Relaxed point defects in C2N3 (Cmce)

Each is one defect in a periodic cell, named by the atoms that it adds and removes. Nearby atoms may have rearranged, and its site needn't be the most stable one. Unless it was free, the lattice is the bulk crystal's, which may come from another functional.

B in place of one C atom (BC31N48, charge -1), loosely relaxed in r2SCAN+rVV10:
80
Lattice="6.446 8.6975 0 6.446 -8.6975 0 6.446 0 -9.5042" pbc="T T T"
N 10.958 -3.85 -9.342
N 14.825 -3.845 -9.334
N 7.684 0.897 -9.314
N 18.106 0.897 -9.314
N 10.763 4.617 -9.104
N 15.021 4.614 -9.112
N 11.69 0.471 -9.001
N 14.092 0.472 -9.001
C 9.746 -3.476 -8.88
C 16.038 -3.471 -8.875
B 12.895 -7.316 -8.775
C 12.89 1.004 -8.717
C 9.7 -2.346 -8.015
C 16.085 -2.338 -8.012
C 12.89 2.188 -7.922
C 12.896 -6.243 -7.675
N 9.649 -1.465 -7.264
N 16.139 -1.457 -7.263
N 6.448 -1.068 -7.165
N 12.89 3.109 -7.22
N 12.894 -1.535 -7.045
N 9.765 -5.46 -6.787
N 12.894 -5.515 -6.773
N 9.578 3.234 -6.782
C 6.448 -1.962 -6.428
C 9.713 -6.461 -6.206
C 12.892 -2.288 -6.165
C 9.629 2.231 -6.205
C 6.449 -3.105 -5.572
C 9.683 -7.696 -5.495
C 9.658 0.995 -5.496
N 10.862 0.434 -5.301
N 14.924 0.44 -5.299
N 7.653 -3.591 -5.217
C 12.891 -3.312 -5.171
N 4.429 0.462 -5.192
N 8.466 0.455 -5.196
N 11.691 5.109 -5.216
N 11.695 -3.731 -4.725
N 7.642 4.967 -4.726
N 10.883 -0.658 -4.577
N 14.903 -0.651 -4.575
N 7.651 -4.695 -4.512
N 4.408 -0.642 -4.49
N 8.486 -0.65 -4.494
N 11.691 4.006 -4.511
C 12.894 3.483 -4.218
C 9.698 -1.101 -4.125
C 9.642 7.603 -4.124
N 11.694 -4.822 -4.004
N 7.642 3.876 -4.004
C 6.446 3.309 -3.784
C 12.893 2.268 -3.473
C 9.717 -2.177 -3.189
C 9.623 6.524 -3.191
C 6.447 2.062 -3.093
N 12.893 1.276 -2.875
N 6.448 -2.888 -2.458
N 6.447 1.055 -2.522
N 9.706 -2.999 -2.373
N 3.135 1.147 -2.407
N 9.759 1.135 -2.404
N 9.632 5.701 -2.377
N 6.447 5.632 -1.899
C 6.447 -2.111 -1.601
C 3.054 1.994 -1.619
C 9.837 1.985 -1.62
C 6.449 6.646 -1.333
C 3.069 3.13 -0.763
C 9.823 3.124 -0.768
C 6.448 7.895 -0.659
N 4.548 -4.938 -0.559
N 8.344 -4.933 -0.551
C 6.446 -1.059 -0.638
N 1.201 -0.206 -0.478
N 11.696 -0.206 -0.478
N 4.283 3.525 -0.324
N 8.609 3.523 -0.332
N 5.244 -0.61 -0.239
N 7.647 -0.609 -0.238

B in place of one C atom (BC31N48, charge +1), loosely relaxed in r2SCAN+rVV10:
80
Lattice="6.446 8.6975 0 6.446 -8.6975 0 6.446 0 -9.5042" pbc="T T T"
N 10.939 -3.819 -9.342
N 14.847 -3.819 -9.343
N 10.802 4.891 -9.316
N 14.984 4.894 -9.317
C 9.748 -3.389 -8.898
C 16.038 -3.39 -8.898
N 7.577 -0.179 -8.862
N 18.21 -0.181 -8.86
N 11.692 0.641 -8.828
N 14.092 0.642 -8.828
C 12.891 1.19 -8.564
C 9.747 -2.346 -7.927
C 16.038 -2.348 -7.926
B 6.448 0.206 -7.847
C 12.892 2.421 -7.839
C 6.443 1.711 -7.491
N 12.89 -5.833 -7.376
N 12.892 3.401 -7.22
N 9.619 -5.469 -7.053
N 9.698 -1.519 -7.118
N 16.087 -1.522 -7.115
N 9.718 3.225 -7.056
N 12.894 -1.264 -6.852
N 6.447 -0.797 -6.699
C 9.628 -6.392 -6.353
C 9.71 2.303 -6.355
C 12.893 -2.254 -6.251
C 6.448 -1.687 -5.958
C 9.635 -7.574 -5.557
C 9.703 1.122 -5.557
C 12.891 -3.494 -5.549
N 4.376 0.531 -5.357
N 8.517 0.528 -5.357
N 11.693 -4.055 -5.313
N 7.644 4.641 -5.313
C 6.448 -2.933 -5.241
N 10.904 0.635 -5.185
N 14.881 0.635 -5.185
N 7.65 -3.489 -5.023
N 11.69 5.21 -5.024
N 11.693 -5.127 -4.563
N 4.384 -0.55 -4.625
N 8.51 -0.552 -4.625
N 7.642 3.569 -4.564
N 7.649 -4.619 -4.36
N 10.895 -0.441 -4.444
N 14.891 -0.441 -4.444
N 11.689 4.081 -4.361
C 9.69 -0.955 -4.133
C 6.444 3.158 -4.11
C 9.651 7.743 -4.133
C 12.891 3.605 -3.978
C 9.689 -2.048 -3.22
C 9.652 6.651 -3.22
C 6.444 2.13 -3.121
C 12.89 2.459 -3.122
N 6.446 5.631 -2.821
N 9.712 -2.903 -2.44
N 12.889 1.551 -2.399
N 9.63 5.795 -2.441
N 6.448 -2.693 -2.312
N 6.443 1.325 -2.287
N 3.211 1.004 -2.097
N 9.679 1.007 -2.097
C 6.446 6.428 -1.981
C 3.188 2.003 -1.509
C 9.702 2.005 -1.509
C 6.448 -1.935 -1.436
C 6.448 7.354 -0.944
C 3.173 3.247 -0.806
C 9.719 3.249 -0.806
N 4.479 -4.889 -0.595
N 8.414 -4.889 -0.595
C 6.447 -0.895 -0.457
N 4.369 3.796 -0.53
N 8.523 3.799 -0.531
N 1.117 -0.889 -0.313
N 11.779 -0.891 -0.312
N 5.246 -0.45 -0.05
N 7.647 -0.449 -0.049

B in place of one C atom (BC31N48, atomic moments summing to 0.8 μB), loosely relaxed in r2SCAN+rVV10:
80
Lattice="6.446 8.6975 0 6.446 -8.6975 0 6.446 0 -9.5042" pbc="T T T"
N 10.925 -3.889 -9.236
N 14.86 -3.885 -9.232
N 7.649 0.703 -9.201
N 18.141 0.703 -9.2
N 14.964 4.74 -9.155
N 10.822 4.741 -9.148
N 11.686 0.488 -9.032
N 14.095 0.489 -9.033
C 9.718 -3.417 -8.882
C 16.068 -3.413 -8.879
B 12.895 -7.389 -8.688
C 12.891 1.002 -8.726
C 9.706 -2.269 -8.035
C 16.082 -2.263 -8.035
C 12.891 2.171 -7.908
C 12.895 -6.25 -7.676
N 9.673 -1.367 -7.31
N 16.115 -1.359 -7.313
N 12.892 3.09 -7.202
N 6.449 -1.162 -7.105
N 12.893 -1.515 -7.044
N 9.715 -5.477 -6.867
N 9.627 3.218 -6.864
N 12.894 -5.463 -6.829
C 6.449 -2.041 -6.351
C 9.668 -6.46 -6.257
C 9.672 2.233 -6.255
C 12.892 -2.267 -6.163
C 9.649 -7.679 -5.518
C 6.448 -3.186 -5.495
C 9.692 1.014 -5.518
N 4.402 0.473 -5.252
N 8.493 0.469 -5.254
N 10.896 0.474 -5.269
N 14.891 0.478 -5.269
N 7.652 -3.679 -5.154
C 12.892 -3.313 -5.188
N 11.69 5.018 -5.154
N 11.696 -3.742 -4.75
N 7.641 4.955 -4.749
N 4.401 -0.629 -4.548
N 8.494 -0.634 -4.55
N 10.899 -0.62 -4.548
N 14.888 -0.616 -4.547
N 7.651 -4.78 -4.443
N 11.69 3.918 -4.443
C 9.699 -1.078 -4.15
N 11.696 -4.852 -4.057
C 12.893 3.411 -4.129
N 7.64 3.844 -4.056
C 9.642 7.623 -4.15
C 6.444 3.269 -3.848
C 12.894 2.237 -3.319
C 9.698 -2.157 -3.211
C 6.444 2.015 -3.17
C 9.643 6.544 -3.212
N 6.442 1.004 -2.605
N 12.894 1.303 -2.633
N 3.199 1.264 -2.478
N 9.694 1.257 -2.48
N 6.447 -2.97 -2.378
N 9.674 -2.951 -2.37
N 9.666 5.748 -2.37
N 6.446 5.583 -2.033
C 3.18 2.121 -1.7
C 9.712 2.116 -1.704
C 6.446 -2.149 -1.563
C 6.447 6.562 -1.41
C 3.17 3.229 -0.8
C 9.723 3.225 -0.805
C 6.449 7.754 -0.657
C 6.445 -1.061 -0.64
N 4.48 -4.969 -0.473
N 8.413 -4.966 -0.468
N 1.18 -0.35 -0.362
N 11.718 -0.35 -0.361
N 4.375 3.664 -0.388
N 8.518 3.663 -0.395
N 5.241 -0.594 -0.267
N 7.649 -0.593 -0.267

O in place of one N atom (C32N47O, charge +1), loosely relaxed in r2SCAN+rVV10:
80
Lattice="6.446 8.6975 0 6.446 -8.6975 0 6.446 0 -9.5042" pbc="T T T"
N 18.111 0.433 -9.273
N 7.627 0.468 -9.262
N 14.935 -3.783 -9.201
N 11.591 0.534 -9.194
N 13.996 0.554 -9.157
C 12.857 -7.744 -8.95
N 10.796 -3.495 -9.018
N 10.884 4.855 -9.029
N 14.831 5.177 -8.946
C 16.122 -3.308 -8.785
C 12.784 0.992 -8.772
C 9.598 -3.041 -8.607
C 12.855 -6.588 -8.111
C 16.086 -2.15 -7.952
C 12.767 2.074 -7.845
C 9.597 -1.946 -7.683
N 12.901 -5.714 -7.353
N 16.034 -1.253 -7.222
N 9.522 2.677 -7.242
N 12.769 2.919 -7.053
N 9.654 -5.427 -6.973
N 12.771 -1.531 -7.027
N 9.566 -1.116 -6.873
N 6.426 -1.064 -6.845
C 9.63 -6.352 -6.277
C 12.924 -2.43 -6.311
C 9.464 2.019 -6.287
C 6.365 -2.04 -6.223
C 9.626 -7.541 -5.487
C 13.114 -3.577 -5.483
C 6.349 -3.254 -5.465
N 7.557 -3.761 -5.164
N 4.381 0.613 -5.22
C 9.476 1.141 -5.187
N 7.925 4.75 -5.229
N 11.597 4.914 -5.159
N 14.871 0.656 -5.141
N 12.002 -4.166 -4.969
N 10.672 0.681 -4.771
N 8.083 3.578 -4.651
N 4.38 -0.471 -4.496
N 8.368 0.704 -4.514
N 5.72 3.349 -4.454
N 7.573 -4.855 -4.449
N 14.876 -0.444 -4.438
C 6.98 2.859 -4.435
N 11.614 3.825 -4.431
C 12.824 3.356 -4.074
C 9.633 7.752 -4.103
N 8.428 -0.494 -3.957
N 10.782 -0.34 -4.017
C 7.144 1.46 -3.974
C 9.611 -1.062 -3.87
C 9.704 -2.38 -3.337
O 6.484 0.88 -3.175
C 12.846 2.236 -3.191
C 9.64 6.613 -3.245
N 9.821 -3.415 -2.833
N 9.641 5.705 -2.524
N 3.32 1.375 -2.403
N 12.871 1.355 -2.44
N 6.448 -3.071 -2.336
N 6.538 5.464 -2.343
N 9.492 1.529 -2.08
C 6.408 -2.184 -1.593
C 3.316 2.235 -1.627
C 6.481 6.381 -1.636
C 9.549 2.422 -1.344
C 6.376 -1.031 -0.756
C 6.452 7.548 -0.812
C 3.283 3.341 -0.729
N 8.515 -4.852 -0.453
N 11.687 -0.664 -0.489
N 1.202 -0.635 -0.461
N 5.164 -0.527 -0.458
C 9.578 3.588 -0.513
N 7.57 -0.498 -0.436
N 4.339 -4.58 -0.253
N 4.466 3.783 -0.275
N 8.376 4.089 -0.173

O in place of one N atom (C32N47O, charge -1), loosely relaxed in r2SCAN+rVV10:
80
Lattice="6.446 8.6975 0 6.446 -8.6975 0 6.446 0 -9.5042" pbc="T T T"
N 10.78 -3.725 -9.304
N 7.678 0.373 -9.243
N 18.161 0.394 -9.216
N 14.823 4.91 -9.226
N 14.976 -3.693 -9.062
N 14.075 0.616 -9.093
C 12.929 -7.779 -8.961
N 11.668 0.631 -9.044
C 9.58 -3.299 -8.878
N 10.932 5.057 -8.927
C 16.146 -3.163 -8.676
C 12.88 1.067 -8.671
C 12.941 -6.576 -8.201
C 9.589 -2.202 -7.966
C 16.073 -2.013 -7.839
C 12.908 2.152 -7.743
N 12.925 -5.616 -7.55
N 9.706 -5.729 -7.281
N 9.613 -1.361 -7.171
N 6.425 -1.384 -7.07
N 15.999 -1.111 -7.117
N 9.719 3.013 -7.091
N 12.807 -1.187 -6.875
N 12.961 2.986 -6.943
C 9.813 -6.482 -6.406
C 6.446 -2.213 -6.263
C 9.602 2.167 -6.309
C 12.799 -2.159 -6.232
C 12.808 -3.361 -5.5
C 9.821 -7.533 -5.438
C 9.574 1.034 -5.439
N 11.628 -4.028 -5.346
C 6.456 -3.31 -5.349
N 7.579 4.738 -5.307
N 8.37 0.51 -5.154
N 4.558 0.586 -5.143
N 10.781 0.581 -5.055
N 11.701 4.894 -5.001
N 7.662 -3.742 -4.941
N 15.067 0.842 -4.924
N 11.607 -5.145 -4.733
N 7.64 3.621 -4.704
N 8.374 -0.585 -4.413
N 4.505 -0.505 -4.412
N 10.784 -0.517 -4.327
N 11.706 3.807 -4.266
N 7.667 -4.83 -4.21
N 15.017 -0.254 -4.204
C 6.405 3.108 -4.226
C 9.58 -1.04 -4.043
C 9.728 7.779 -4.045
C 12.916 3.317 -3.948
C 6.476 2.072 -3.377
C 9.656 6.571 -3.289
C 9.608 -2.18 -3.183
C 12.923 2.143 -3.14
N 9.563 5.61 -2.65
O 6.569 1.265 -2.535
N 6.374 5.537 -2.474
N 9.678 -3.05 -2.423
N 12.908 1.225 -2.435
N 3.556 1.554 -2.304
N 6.396 -3.026 -2.187
N 9.6 1.187 -2.221
C 6.415 6.406 -1.709
C 6.385 -2.131 -1.452
C 9.595 2.13 -1.548
C 3.47 2.392 -1.509
C 9.591 3.32 -0.764
C 6.445 7.515 -0.814
C 6.399 -0.976 -0.612
C 3.382 3.483 -0.595
N 4.34 -4.814 -0.533
N 1.213 -0.728 -0.45
N 11.696 -0.709 -0.414
N 8.384 3.812 -0.443
N 8.596 -4.774 -0.301
N 7.61 -0.47 -0.335
N 5.201 -0.445 -0.304
N 4.553 3.976 -0.165

O in place of one N atom (C32N47O, atomic moments summing to 0.7 μB), loosely relaxed in r2SCAN+rVV10:
80
Lattice="6.446 8.6975 0 6.446 -8.6975 0 6.446 0 -9.5042" pbc="T T T"
N 7.668 0.482 -9.31
N 11.563 0.586 -9.274
N 14.934 -3.943 -9.195
N 18.152 0.417 -9.211
N 10.81 -3.489 -9.051
N 13.966 0.555 -9.148
N 10.888 4.731 -9.084
C 12.907 -7.745 -8.947
N 14.848 5.162 -8.942
C 16.126 -3.425 -8.849
C 12.751 1.021 -8.814
C 9.615 -3.046 -8.623
C 12.923 -6.587 -8.113
C 16.092 -2.237 -8.058
C 12.733 2.105 -7.889
C 9.616 -1.934 -7.727
N 12.956 -5.691 -7.38
N 16.036 -1.303 -7.375
N 9.54 2.706 -7.162
N 12.777 -1.549 -7.09
N 12.748 2.958 -7.107
N 9.592 -1.075 -6.95
N 9.693 -5.422 -6.93
N 6.519 -1.017 -6.826
C 9.636 -6.379 -6.281
C 12.92 -2.414 -6.33
C 6.418 -1.98 -6.19
C 9.497 2.061 -6.197
C 9.601 -7.6 -5.542
C 13.109 -3.542 -5.473
C 6.381 -3.205 -5.455
N 4.344 0.503 -5.342
N 14.835 0.591 -5.251
N 7.572 -3.78 -5.214
N 11.616 4.98 -5.17
C 9.525 1.197 -5.077
N 7.924 4.855 -5.141
N 12.009 -4.176 -5.014
N 10.688 0.681 -4.752
N 4.327 -0.592 -4.629
N 8.096 3.669 -4.589
N 7.56 -4.881 -4.508
N 14.82 -0.505 -4.532
N 5.751 3.351 -4.468
N 11.601 3.883 -4.454
N 8.361 0.775 -4.425
C 7.02 2.894 -4.443
C 9.575 7.709 -4.171
C 12.801 3.398 -4.088
C 7.216 1.493 -3.955
N 8.398 -0.505 -3.937
N 10.783 -0.351 -3.934
C 9.594 -1.003 -3.752
C 9.663 -2.314 -3.184
O 6.442 0.963 -3.191
C 12.8 2.305 -3.171
C 9.585 6.635 -3.231
N 9.745 -3.345 -2.663
N 3.291 1.33 -2.544
N 6.44 -3.054 -2.362
N 12.83 1.457 -2.382
N 9.614 5.814 -2.415
N 6.51 5.449 -2.312
N 9.535 1.426 -1.94
C 3.299 2.144 -1.721
C 6.39 -2.149 -1.641
C 6.477 6.381 -1.624
C 9.571 2.357 -1.253
C 6.356 -0.998 -0.801
C 3.279 3.21 -0.775
C 6.463 7.552 -0.806
N 1.223 -0.623 -0.508
N 5.145 -0.476 -0.537
C 9.595 3.55 -0.472
N 8.511 -5.02 -0.435
N 11.707 -0.679 -0.427
N 7.545 -0.492 -0.433
N 4.352 -4.592 -0.254
N 4.465 3.649 -0.319
N 8.395 4.057 -0.14

O in place of one N atom (C32N47O, atomic moments summing to 0.7 μB), loosely relaxed in HSE06:
80
Lattice="6.446 8.6975 0 6.446 -8.6975 0 6.446 0 -9.5042" pbc="T T T"
N 7.643 0.478 -9.34
N 14.933 -3.921 -9.216
N 18.149 0.417 -9.245
N 11.596 0.568 -9.233
N 13.975 0.532 -9.118
N 10.873 4.75 -9.101
C 12.895 -7.752 -8.973
N 10.805 -3.508 -9.014
N 14.866 5.142 -8.915
C 16.117 -3.429 -8.843
C 12.775 1.015 -8.795
C 9.617 -3.051 -8.612
C 12.905 -6.592 -8.138
C 16.083 -2.257 -8.028
C 12.763 2.114 -7.884
C 9.615 -1.921 -7.737
N 12.941 -5.697 -7.415
N 16.033 -1.334 -7.342
N 9.549 2.701 -7.154
N 12.772 2.966 -7.113
N 12.738 -1.503 -6.997
N 9.584 -1.059 -6.975
N 9.688 -5.471 -6.945
N 6.504 -1.054 -6.859
C 9.636 -6.424 -6.303
C 12.879 -2.376 -6.258
C 6.422 -2.017 -6.232
C 9.498 2.065 -6.193
C 9.604 -7.633 -5.542
C 6.384 -3.228 -5.472
C 13.085 -3.536 -5.445
N 4.34 0.495 -5.308
N 7.572 -3.772 -5.2
N 14.849 0.581 -5.222
N 7.897 4.85 -5.153
N 11.628 4.982 -5.161
C 9.518 1.195 -5.074
N 12.002 -4.203 -5.025
N 10.676 0.669 -4.793
N 4.325 -0.586 -4.593
N 8.088 3.671 -4.626
N 7.556 -4.859 -4.491
N 14.836 -0.502 -4.503
N 5.754 3.329 -4.498
N 8.368 0.78 -4.407
C 7.024 2.908 -4.436
N 11.619 3.898 -4.445
C 9.579 7.696 -4.165
C 12.806 3.395 -4.102
N 10.78 -0.362 -3.986
C 7.23 1.509 -3.953
N 8.407 -0.482 -3.916
C 9.597 -0.984 -3.761
C 9.67 -2.296 -3.196
O 6.466 0.993 -3.18
C 12.807 2.28 -3.208
C 9.586 6.602 -3.245
N 9.754 -3.326 -2.689
N 3.291 1.327 -2.51
N 6.438 -3.024 -2.356
N 12.83 1.431 -2.432
N 9.612 5.775 -2.446
N 6.494 5.451 -2.317
N 9.554 1.461 -1.947
C 3.293 2.146 -1.703
C 6.4 -2.125 -1.639
C 6.458 6.381 -1.639
C 9.586 2.389 -1.268
C 6.37 -0.983 -0.783
C 3.271 3.231 -0.776
C 6.449 7.56 -0.829
N 8.514 -4.983 -0.459
N 11.703 -0.67 -0.454
N 1.197 -0.614 -0.538
N 5.168 -0.479 -0.498
C 9.603 3.571 -0.47
N 7.554 -0.507 -0.396
N 4.447 3.683 -0.339
N 4.353 -4.595 -0.22
N 8.411 4.054 -0.118

O in place of one N atom (C32N47O, charge +1), loosely relaxed in HSE06:
80
Lattice="6.446 8.6975 0 6.446 -8.6975 0 6.446 0 -9.5042" pbc="T T T"
N 18.103 0.401 -9.358
N 7.6 0.417 -9.331
N 14.946 -3.85 -9.215
N 14.026 0.577 -9.173
N 11.641 0.547 -9.124
N 10.886 4.815 -9.079
C 12.843 -7.792 -9.019
N 10.777 -3.484 -8.867
C 16.127 -3.371 -8.813
C 12.836 1.031 -8.774
N 14.836 5.137 -8.799
C 9.579 -3.045 -8.479
C 12.845 -6.648 -8.16
C 16.086 -2.214 -7.975
C 12.841 2.128 -7.863
C 9.553 -1.941 -7.566
N 12.898 -5.768 -7.42
N 16.035 -1.301 -7.274
N 9.576 2.633 -7.272
N 12.835 2.988 -7.098
N 9.684 -5.533 -6.897
N 12.725 -1.349 -6.849
N 9.499 -1.104 -6.779
N 6.425 -1.013 -6.816
C 9.493 2.023 -6.297
C 9.639 -6.47 -6.23
C 12.879 -2.304 -6.221
C 6.347 -2.001 -6.23
C 13.083 -3.518 -5.493
C 6.337 -3.221 -5.482
C 9.613 -7.658 -5.437
N 7.898 4.792 -5.316
N 7.538 -3.703 -5.159
N 4.353 0.494 -5.163
C 9.508 1.146 -5.189
N 11.6 4.926 -5.206
N 14.862 0.555 -5.101
N 11.987 -4.146 -5.04
N 10.71 0.659 -4.832
N 8.057 3.607 -4.797
N 7.56 -4.793 -4.457
N 4.344 -0.599 -4.466
N 8.433 0.77 -4.472
C 6.966 2.924 -4.504
N 5.708 3.376 -4.525
N 11.62 3.834 -4.501
N 14.852 -0.541 -4.402
N 10.806 -0.36 -4.085
C 12.821 3.391 -4.123
C 9.596 7.642 -4.088
C 7.161 1.554 -3.984
N 8.483 -0.387 -3.876
C 9.631 -1.007 -3.834
C 9.689 -2.314 -3.284
O 6.503 0.983 -3.199
C 12.845 2.259 -3.25
C 9.6 6.489 -3.245
N 9.78 -3.36 -2.812
N 12.854 1.373 -2.514
N 9.612 5.581 -2.538
N 6.401 -2.983 -2.368
N 3.34 1.307 -2.394
N 6.512 5.405 -2.36
N 9.575 1.698 -2.132
C 6.462 6.334 -1.68
C 6.385 -2.118 -1.608
C 3.319 2.173 -1.636
C 9.597 2.542 -1.35
C 6.429 7.514 -0.872
C 6.383 -0.987 -0.736
C 3.288 3.287 -0.742
N 11.674 -0.689 -0.565
N 8.528 -4.913 -0.458
N 1.17 -0.677 -0.525
N 5.188 -0.511 -0.374
N 7.579 -0.474 -0.437
C 9.601 3.644 -0.438
N 4.467 3.746 -0.315
N 4.343 -4.535 -0.127
N 8.402 4.081 -0.052

O in place of one N atom (C32N47O, charge -1), loosely relaxed in HSE06:
80
Lattice="6.446 8.6975 0 6.446 -8.6975 0 6.446 0 -9.5042" pbc="T T T"
N 10.838 -3.76 -9.248
N 14.922 -3.753 -9.181
N 7.65 0.465 -9.236
N 18.154 0.481 -9.24
N 14.081 0.57 -9.057
N 14.904 4.902 -9.109
N 11.698 0.576 -9.028
N 10.859 4.948 -9.042
C 12.905 -7.712 -8.925
C 9.662 -3.298 -8.822
C 16.092 -3.268 -8.761
C 12.894 1.036 -8.662
C 12.91 -6.516 -8.156
C 9.688 -2.169 -7.95
C 16.054 -2.12 -7.912
C 12.908 2.15 -7.774
N 12.912 -5.57 -7.499
N 9.706 -5.691 -7.172
N 9.692 -1.289 -7.21
N 16.03 -1.223 -7.194
N 6.422 -1.328 -7.107
N 9.674 2.993 -7.138
N 12.927 3.039 -7.045
N 12.87 -1.255 -6.856
C 9.789 -6.479 -6.337
C 6.426 -2.167 -6.32
C 9.597 2.175 -6.333
C 12.882 -2.197 -6.177
C 9.772 -7.579 -5.428
C 12.887 -3.36 -5.388
C 6.432 -3.273 -5.418
C 9.599 1.055 -5.444
N 11.699 -4.016 -5.244
N 4.488 0.513 -5.171
N 8.423 0.482 -5.178
N 7.645 4.713 -5.223
N 11.689 4.93 -5.073
N 7.63 -3.73 -5.048
N 10.801 0.65 -5.028
N 15.009 0.751 -4.992
N 11.666 -5.134 -4.666
N 7.699 3.595 -4.645
N 4.427 -0.571 -4.454
N 8.461 -0.604 -4.461
N 7.641 -4.803 -4.317
N 10.837 -0.436 -4.312
N 14.95 -0.334 -4.277
N 11.7 3.858 -4.34
C 9.666 -1.021 -4.067
C 6.461 3.11 -4.141
C 9.66 7.741 -4.051
C 12.898 3.374 -4.01
C 6.465 2.129 -3.269
C 9.694 -2.175 -3.226
C 12.909 2.217 -3.174
C 9.603 6.569 -3.238
N 9.705 -3.055 -2.485
N 9.572 5.67 -2.521
O 6.476 1.306 -2.433
N 12.913 1.329 -2.442
N 6.405 -2.952 -2.283
N 9.55 1.278 -2.263
N 6.419 5.505 -2.291
N 3.397 1.336 -2.234
C 6.438 6.428 -1.602
C 6.412 -2.087 -1.525
C 3.341 2.221 -1.501
C 9.579 2.176 -1.545
C 6.448 7.586 -0.776
C 6.426 -0.961 -0.65
C 9.608 3.339 -0.719
C 3.287 3.371 -0.657
N 4.363 -4.834 -0.472
N 8.523 -4.828 -0.404
N 1.198 -0.625 -0.433
N 11.702 -0.61 -0.435
N 5.238 -0.468 -0.296
N 7.623 -0.475 -0.32
N 8.429 3.825 -0.329
N 4.457 3.872 -0.262

Mo in place of one C atom (C31MoN48, charge +2), loosely relaxed in r2SCAN+rVV10:
80
Lattice="6.446 8.6975 0 6.446 -8.6975 0 6.446 0 -9.5042" pbc="T T T"
N 14.096 0.768 -9.5
N 10.923 4.935 -9.28
N 14.862 4.933 -9.282
N 7.58 -0.775 -9.09
N 18.203 -0.775 -9.091
C 12.896 1.214 -9.085
C 9.671 -3.478 -8.895
C 16.112 -3.478 -8.894
C 12.895 2.311 -8.171
N 7.516 -0.153 -8.058
N 11.822 8.545 -8.058
N 9.588 2.604 -7.941
N 16.199 2.606 -7.94
C 9.793 -2.603 -7.781
C 15.99 -2.602 -7.781
N 12.893 3.188 -7.414
N 12.891 -1.052 -7.294
C 9.546 1.855 -7.059
C 16.24 1.857 -7.058
C 12.893 -6.311 -6.954
N 12.894 -5.142 -7.008
N 9.849 -1.875 -6.883
N 15.933 -1.873 -6.883
Mo 6.446 0.346 -6.556
C 12.892 -1.781 -6.393
N 6.447 -1.703 -5.955
C 9.607 0.909 -6.007
C 16.177 0.911 -6.006
C 6.446 -2.788 -5.559
N 4.399 0.259 -5.616
N 8.493 0.258 -5.616
N 10.831 0.682 -5.484
N 14.953 0.684 -5.483
C 12.892 -2.76 -5.36
C 6.446 -4.047 -4.911
N 11.708 -3.163 -4.859
N 7.631 5.536 -4.86
N 7.641 -4.606 -4.654
N 11.698 4.092 -4.653
N 4.307 -0.589 -4.634
N 8.585 -0.591 -4.634
N 10.948 -0.202 -4.539
N 14.837 -0.201 -4.539
N 6.447 1.217 -4.374
N 11.704 -4.316 -4.245
C 6.448 3.759 -4.175
N 7.637 4.382 -4.247
C 9.802 -0.782 -4.126
C 6.448 2.345 -4.095
C 9.536 7.917 -4.126
N 7.635 -5.554 -3.752
N 11.704 3.144 -3.751
C 12.893 2.856 -3.189
C 9.869 -1.676 -3.027
C 9.47 7.024 -3.027
N 3.754 1.515 -2.812
N 9.139 1.51 -2.806
N 6.449 -3.066 -2.361
N 6.447 6.029 -2.287
N 9.887 -2.368 -2.102
C 3.605 2.383 -2.06
C 9.29 2.381 -2.058
N 9.454 6.331 -2.102
C 6.448 -6.621 -1.999
C 6.449 -2.115 -1.699
C 6.446 6.66 -1.315
C 3.46 3.478 -1.163
C 9.434 3.477 -1.163
N 6.448 -7.237 -1.016
N 4.228 -4.738 -0.957
N 8.666 -4.739 -0.955
C 6.45 -0.889 -0.964
N 5.253 -0.322 -0.725
N 7.649 -0.33 -0.714
N 4.598 4.013 -0.691
N 8.295 4.011 -0.693
C 6.446 7.453 -0.171
N 4.356 -3.839 -0.021
N 8.536 -3.84 -0.019
N 5.252 0.775 -0.007

Mo in place of one C atom (C31MoN48), loosely relaxed in r2SCAN+rVV10:
80
Lattice="6.446 8.6975 0 6.446 -8.6975 0 6.446 0 -9.5042" pbc="T T T"
N 14.105 0.38 -9.184
N 14.652 -3.987 -9.054
N 11.708 0.34 -9.101
N 10.609 4.663 -9.102
N 11.171 -3.912 -8.981
N 15.208 4.861 -9.004
C 12.906 0.918 -8.896
C 15.851 -3.476 -8.825
C 9.995 -3.367 -8.703
C 12.908 2.146 -8.174
C 15.932 -2.241 -8.111
C 9.98 -2.183 -7.903
C 12.901 -5.992 -7.483
N 16.102 -1.278 -7.49
N 12.909 3.111 -7.534
N 9.86 -1.28 -7.189
N 6.534 -0.766 -7.172
N 9.653 2.738 -7.168
N 12.986 -1.69 -7.088
N 9.731 -5.674 -6.973
C 6.479 -1.775 -6.603
C 9.641 -6.61 -6.298
N 12.925 -5.749 -6.34
C 9.729 1.935 -6.339
C 12.988 -2.409 -6.179
C 6.432 -3.023 -5.919
N 11.666 5.117 -5.719
N 7.614 -3.612 -5.648
C 9.604 -7.8 -5.513
C 9.745 0.881 -5.38
N 4.358 0.365 -5.226
N 14.846 0.366 -5.244
C 12.964 -3.367 -5.124
N 8.537 0.418 -5.015
N 7.58 -4.672 -4.882
N 10.938 0.461 -4.926
N 11.629 4.065 -4.942
N 11.763 -3.711 -4.622
N 7.694 4.923 -4.611
N 4.355 -0.723 -4.503
N 14.844 -0.703 -4.482
C 12.809 3.668 -4.432
N 8.528 -0.667 -4.286
N 10.931 -0.615 -4.171
C 9.597 7.537 -4.088
C 9.729 -1.174 -3.952
N 11.734 -4.789 -3.886
N 7.665 3.854 -3.862
C 6.46 3.276 -3.707
C 12.783 2.858 -3.274
C 9.671 -2.352 -3.145
C 6.412 1.997 -3.084
C 9.631 6.483 -3.125
N 6.403 -2.915 -2.685
N 6.343 0.969 -2.557
N 3.056 1.334 -2.58
N 9.506 -3.242 -2.423
N 9.658 1.345 -2.347
N 9.757 5.705 -2.275
N 6.355 -6.232 -2.18
C 6.424 -2.165 -1.803
C 2.969 2.11 -1.722
N 6.443 5.277 -1.643
C 9.794 2.176 -1.55
C 6.444 6.346 -1.19
C 6.444 -1.148 -0.806
C 2.937 3.116 -0.724
C 6.447 7.649 -0.703
C 9.897 3.238 -0.616
N 7.649 -0.7 -0.421
N 1.138 -0.333 -0.438
N 11.765 -0.335 -0.414
N 4.118 3.613 -0.381
N 5.255 -0.746 -0.326
N 8.747 3.802 -0.279
N 8.179 -5.16 -0.198
N 1.116 0.83 -0.155
N 4.688 -5.076 -0.146
N 11.795 0.816 -0.08
Mo 6.413 -6.224 -0.017
